Orthorhombic KNaCa2I2Br4 from first principles

KNaCa2I2Br4 was modelled from KCaClBr2 (Cmcm; itself a constructed crystal) by replacing 50% of the K by Na in an ordered pattern, then replacing Cl by I.

The geometry is from r2SCAN (our DFT code, 500 eV cutoff) under symmetry constraints. Single-point runs followed with the hybrid HSE06 (our DFT code). Values from PBEsol (our DFT code) follow a separate relaxation.

Computing times, on virtual CPUs of a shared AMD EPYC server
Method | k-points | One run
r2SCAN (our DFT code) | 7×7×3 | 1.7 min on 1 CPU
PBEsol (our DFT code) | 7×7×3 | 63 s on 1 CPU
r2SCAN+D4 (our DFT code) | 7×7×3 | 62 s on 1 CPU
MGGAC (VASP) | 7×7×3 | not given
TPSSh (VASP) | 4×4×2 | not given
HSE06 (our DFT code) | 4×4×2 | 67 s on 2 CPUs
One run is the wall time to compute the 10-atom cell from scratch, at fixed geometry with those k-points, plus any analysis of its bands, orbitals and charges, which differs between methods.

Spin-orbit coupling is left out of the properties listed below, though the crystal holds I. The formation energy's elemental references include the Br2 molecule and the I2 molecule.

data_KNaCa2I2Br4
_symmetry_space_group_name_H-M 'Amm2'
_symmetry_Int_Tables_number 38
_cell_length_a 11.522
_cell_length_b 4.228
_cell_length_c 13.909
_cell_angle_alpha 90
_cell_angle_beta 90
_cell_angle_gamma 90
loop_
_atom_site_label
_atom_site_fract_x
_atom_site_fract_y
_atom_site_fract_z
I1 0.5 0 0.9028
I2 0 0 0.0788
Na1 0.5 0 0.2308
K1 0 0 0.7768
Ca1 0.2561 0 0.0018
Br1 0.1926 0 0.3691
Br2 0.3252 0 0.6345

Property | Method and value
Band gap (eV) | r2SCAN gives 4.15, HSE06 gives 4.52, PBEsol gives 3.43
Formation energy (eV/atom) | r2SCAN gives −2.117, PBEsol gives −1.903
Volume per atom (Å³) | r2SCAN gives 33.88, PBEsol gives 32.64
Mean static permittivity | r2SCAN gives 8.0, PBEsol gives 8.4
Harmonic-mean electron mass (m_e) | PBEsol gives 0.336
Long-wavelength refractive index | r2SCAN gives 1.76, PBEsol gives 1.85

In r2SCAN the gap is nearly direct; the valence edge is mainly I p. MGGAC in the program VASP disagrees on the harmonic-mean electron mass, giving 0.880 m_e.

At 0 K, r2SCAN finds no imaginary vibration at the zone centre, though PBEsol finds almost no stiffness against one strain.